Relaxed point defects in V2C (Pbcn)

Each is one defect in a periodic cell, named by the atoms that it adds and removes. Nearby atoms may have rearranged, and its site needn't be the most stable one. Unless it was free, the lattice is the bulk crystal's, which may come from another functional.

Ir in place of one V atom (C32IrV63), relaxed in r2SCAN:
96
Lattice="9.0222 -5.7379 0 18.0444 0 0 -9.0222 11.4757 10.0048" pbc="T T T"
V 14.62 -5.067 0.38
V 19.132 -5.067 0.378
V 23.651 -5.07 0.376
Ir 10.119 -5.043 0.412
V 5.674 -2.203 0.381
V 10.192 -2.206 0.382
V 14.694 -2.197 0.374
V 19.202 -2.185 0.391
C 8.987 -3.572 1.248
C 22.556 -3.595 1.249
C 6.762 -0.717 1.247
C 11.273 -0.722 1.245
C 13.54 -3.576 1.257
C 18.044 -3.587 1.251
C 20.345 -0.754 1.269
C 15.785 -0.724 1.253
V 7.853 -2.192 2.123
V 12.373 -2.191 2.125
V 16.879 -2.205 2.126
V 21.407 -2.219 2.138
V 3.418 0.682 2.135
V 7.929 0.67 2.12
V 12.436 0.665 2.119
V 16.934 0.665 2.126
V 5.603 -0.669 2.879
V 10.113 -0.675 2.874
V 14.624 -0.67 2.88
V 19.117 -0.665 2.865
V 1.162 2.189 2.872
V 5.671 2.2 2.881
V 10.193 2.202 2.879
V 14.696 2.195 2.884
C 6.766 0.719 3.75
C 0.001 3.581 3.745
C 11.274 0.712 3.753
C 15.784 0.717 3.758
C 20.293 0.713 3.751
C 4.513 3.589 3.755
C 9.03 3.589 3.752
C 13.539 3.586 3.757
V 3.348 2.198 4.619
V 7.867 2.193 4.617
V 12.371 2.191 4.621
V 16.886 2.197 4.624
V -1.097 5.063 4.617
V 3.412 5.059 4.623
V 7.93 5.066 4.621
V 12.435 5.064 4.622
V 5.603 0.667 5.379
V 10.118 0.659 5.386
V 14.625 0.664 5.384
V 19.137 0.67 5.379
V 1.16 3.535 5.379
V 5.674 3.535 5.384
V 10.185 3.534 5.385
V 14.695 3.535 5.381
C 15.787 5.015 6.247
C 4.507 2.148 6.252
C 9.027 2.144 6.254
C 13.538 2.153 6.252
C 18.045 2.151 6.254
C 2.252 5.011 6.261
C 6.769 5.016 6.253
C 11.274 5.017 6.251
V 3.347 3.536 7.126
V 7.857 3.535 7.121
V 12.37 3.54 7.121
V 16.886 3.548 7.124
V -1.102 6.41 7.109
V 3.437 6.399 7.098
V 7.929 6.41 7.125
V 12.436 6.407 7.121
V 1.117 5.07 7.909
V 5.605 5.067 7.883
V 10.114 5.066 7.881
V 14.626 5.07 7.876
V -3.356 7.937 7.885
V 1.148 7.927 7.894
V 5.673 7.939 7.885
V 10.175 7.939 7.893
C -2.257 6.456 8.747
C 2.308 6.473 8.728
C 4.511 9.336 8.749
C 6.767 6.46 8.756
C 11.273 6.461 8.752
C -4.516 9.33 8.758
C 0.001 9.336 8.755
C 9.02 9.34 8.759
V -1.16 7.943 9.595
V 3.361 7.948 9.629
V 7.855 7.948 9.626
V 12.362 7.94 9.626
V -5.585 10.826 9.637
V -1.093 10.812 9.628
V 3.415 10.811 9.619
V 7.923 10.813 9.629

Ir in place of one C atom (C31IrV64), relaxed in r2SCAN:
96
Lattice="9.0222 -5.7379 0 18.0444 0 0 -9.0222 11.4757 10.0048" pbc="T T T"
V 10.028 -5.492 0.17
V 14.606 -5.078 0.395
V 23.671 -5.053 0.384
V 19.149 -4.989 0.359
V 19.216 -2.288 0.371
V 5.705 -2.21 0.375
V 14.671 -2.206 0.387
C 13.506 -3.602 1.249
C 22.58 -3.579 1.25
C 20.32 -0.808 1.247
Ir 9.957 -3.571 1.291
C 18.014 -3.596 1.277
C 6.769 -0.727 1.251
C 15.77 -0.72 1.262
C 11.32 -0.641 1.25
V 12.333 -2.201 2.101
V 16.888 -2.181 2.119
V 21.413 -2.205 2.128
V 3.319 0.686 2.109
V 7.907 0.674 2.122
V 12.461 0.699 2.144
V 16.943 0.671 2.113
V 7.874 -2.169 2.172
V 10.11 -0.668 2.843
V 5.611 -0.675 2.886
V 14.621 -0.661 2.878
V 19.147 -0.665 2.888
V 5.648 2.199 2.869
V 10.172 2.2 2.899
V 14.714 2.211 2.88
V 1.158 2.245 3.48
C 11.265 0.71 3.741
C 15.789 0.734 3.746
C 4.496 3.581 3.729
C 9.027 3.612 3.748
C 6.742 0.742 3.753
C 20.33 0.657 3.827
C 13.544 3.58 3.759
C -0.079 3.707 3.844
V 7.857 2.213 4.601
V 12.366 2.196 4.623
V 3.405 5.057 4.598
V 7.929 5.089 4.618
V 3.405 2.169 4.652
V 16.835 2.237 4.665
V -1.138 5.118 4.663
V 12.456 5.054 4.652
V 5.606 0.679 5.397
V 10.116 0.689 5.365
V 14.606 0.677 5.365
V 10.178 3.533 5.38
V 5.664 3.552 5.359
V 14.677 3.55 5.399
V 19.13 0.65 5.478
V 1.09 3.593 5.508
C 9.014 2.139 6.233
C 2.293 5.032 6.221
C 6.739 5.031 6.231
C 18.002 2.133 6.289
C 4.532 2.155 6.272
C 13.515 2.157 6.257
C 11.316 4.979 6.26
C 15.763 5.025 6.282
V 3.357 3.533 7.119
V 7.828 3.528 7.053
V 16.849 3.525 7.149
V -1.088 6.398 7.134
V 3.422 6.39 7.113
V 7.874 6.419 7.12
V 12.45 6.403 7.122
V 12.336 3.516 7.164
V 1.09 5.001 7.797
V 10.091 5.13 7.818
V 5.591 5.067 7.869
V 14.616 5.071 7.901
V -3.332 7.94 7.882
V 1.14 7.921 7.865
V 5.65 7.934 7.886
V 10.173 7.937 7.895
C -0.081 9.361 8.627
C 2.257 6.405 8.701
C 11.298 6.473 8.737
C -4.487 9.317 8.748
C -2.248 6.472 8.758
C 6.73 6.458 8.758
C 4.495 9.311 8.773
C 9.008 9.312 8.764
V 3.301 7.908 9.626
V 7.847 7.913 9.639
V 12.401 7.932 9.621
V -1.143 7.955 9.603
V 7.83 10.72 9.594
V -5.568 10.779 9.612
V -1.12 10.824 9.6
V 3.488 10.865 9.632
V 1.274 9.685 9.983
